Relaxed surfaces of CeNi2Ga (Pnma)

Miller indices refer to the conventional cell with roughly a = 7.2 Å, b = 6.8 Å, c = 5.5 Å. A slab's termination, or an adsorbate's site, needn't be the most stable one. Unless it was free, the lattice is the bulk crystal's, which may come from another functional.

A (131) slab (24 Ce, 24 Ga and 48 Ni atoms), relaxed in r2SCAN+rVV10 with the first 35 atoms held:
96
Lattice="9.1816 0 0 -1.0884 14.7433 0 0 0 26.8469" pbc="T T F"
Ce 7.778 9.534 11.443
Ga 8.768 2.487 11.597
Ni 6.461 12.934 11.697
Ni 3.358 6.22 12.009
Ni 0.702 7.87 12.013
Ni 1.312 13.588 12.007
Ce 1.994 10.932 12.107
Ga 5.094 10.876 12.08
Ce 6.099 3.811 12.226
Ni 6.781 1.155 12.325
Ga 2.999 3.868 12.252
Ni 7.391 6.873 12.319
Ni 4.735 8.523 12.323
Ni 1.632 1.809 12.635
Ga -0.675 12.257 12.735
Ce 0.315 5.21 12.889
Ce 4.355 13.545 13.346
Ga 5.345 6.498 13.5
Ni 4.126 2.202 13.6
Ni 8.159 2.856 13.911
Ni -0.066 10.231 13.912
Ni 6.461 11.881 13.917
Ga 2.759 0.144 13.983
Ce 8.841 0.2 14.01
Ce 2.676 7.822 14.129
Ni 3.358 5.167 14.229
Ga -0.424 7.879 14.156
Ni 3.967 10.885 14.222
Ni 1.312 12.534 14.227
Ni 7.391 5.82 14.539
Ga 6.171 1.524 14.639
Ce 6.073 9.221 14.793
Ce 2.02 2.813 15.25
Ga 1.922 10.509 15.404
Ni 0.702 6.213 15.504
Ga 5.444 8.051 7.801
Ni 4.434 5.794 8.247
Ga 2.643 2.749 8.295
Ce 8.805 2.634 8.399
Ni -0.354 12.99 8.402
Ce 2.876 10.413 8.529
Ga -0.286 10.528 8.471
Ni 1.591 0.547 8.627
Ni 6.97 6.183 8.555
Ni 3.236 7.984 8.641
Ni 4.156 13.255 8.584
Ni 7.08 14.737 8.568
Ga 5.975 3.981 8.901
Ni 7.372 8.755 9.025
Ce 6.251 11.873 9.082
Ce 1.961 5.64 9.404
Ga 1.865 13.26 9.539
Ni 0.827 8.822 9.646
Ni 6.912 2.097 10.002
Ni 3.87 3.99 9.987
Ni 4.963 9.489 10.014
Ni 8.203 4.458 10.154
Ga 8.539 6.868 10.171
Ga 5.335 14.553 10.306
Ni 1.525 3.05 10.418
Ce 5.433 6.663 10.404
Ni 0.041 11.805 10.469
Ce -0.732 14.534 10.637
Ni 3.87 12.542 10.784
Ce 3.732 1.247 10.868
Ga 2.775 8.262 10.922
Ce 5.369 4.205 15.728
Ni 4.176 0.988 15.826
Ni 4.857 6.867 15.811
Ga 8.495 4.192 15.856
Ce -0.755 12.027 15.865
Ga 5.331 11.936 16.017
Ni 1.636 0.047 16.179
Ni -0.152 9.238 16.223
Ni 5.565 14.336 16.166
Ni 8.049 1.885 16.256
Ga 2.861 5.729 16.549
Ni 3.904 9.998 16.62
Ce 2.623 13.224 16.693
Ce 7.612 6.862 17.165
Ni 6.589 9.931 17.313
Ga 7.688 14.708 17.481
Ni 3.043 3.578 17.646
Ni 0.868 5.032 17.577
Ni 6.962 3.867 17.739
Ni 5.059 5.469 17.843
Ga 4.908 8.121 17.832
Ce 1.792 8.438 17.783
Ni 1.743 10.994 17.765
Ga 2.895 1.217 17.903
Ce 5.966 1.429 17.88
Ni 6.714 12.477 17.868
Ni 0.117 12.946 18.003
Ce 0.348 2.971 18.465
Ga -0.617 10.613 18.471
Ce 4.777 10.964 18.834

A (011) slab (12 Ce, 12 Ga and 24 Ni atoms), relaxed in r2SCAN+rVV10 with the first 16 atoms held:
48
Lattice="7.2712 0 0 0 8.449 0 0 0 26.9674" pbc="T T F"
Ni 6.049 1.82 11.984
Ni 4.858 6.045 11.984
Ce 3.313 3.691 12.242
Ce 0.323 7.915 12.242
Ce 3.959 0.029 12.877
Ce 6.948 4.254 12.877
Ni 1.222 1.9 13.134
Ni 2.414 6.124 13.134
Ga 6.376 1.318 14.33
Ga 4.531 5.543 14.33
Ni 4.858 3.154 14.548
Ni 6.049 7.378 14.548
Ni 1.222 0.062 14.765
Ni 2.414 4.286 14.765
Ga 2.74 1.898 14.983
Ga 0.896 6.122 14.983
Ce 0.292 4.218 8.031
Ce 3.343 8.443 8.031
Ni 5.326 2.365 8.088
Ni 5.581 6.589 8.088
Ce 6.883 0.487 8.592
Ce 4.024 4.711 8.592
Ni 2.512 2.684 9.022
Ni 1.124 6.909 9.022
Ga 4.492 1.745 10.224
Ga 6.415 5.969 10.224
Ni 6.079 3.581 10.265
Ni 4.828 7.806 10.265
Ni 2.355 0.502 10.354
Ni 1.281 4.726 10.354
Ga 0.894 2.344 10.771
Ga 2.741 6.568 10.771
Ni 4.932 1.401 16.263
Ce 0.308 3.236 16.279
Ni 5.974 5.626 16.263
Ce 3.327 7.46 16.279
Ce 3.908 3.722 17.193
Ce 6.999 7.947 17.193
Ni 2.482 1.455 17.355
Ni 1.154 5.68 17.355
Ni 6.296 2.256 18.351
Ni 4.61 6.481 18.351
Ga 4.492 0.596 18.573
Ga 6.415 4.821 18.573
Ni 1.214 3.554 18.667
Ni 2.421 7.778 18.667
Ga 1.048 1.252 19.23
Ga 2.587 5.476 19.23
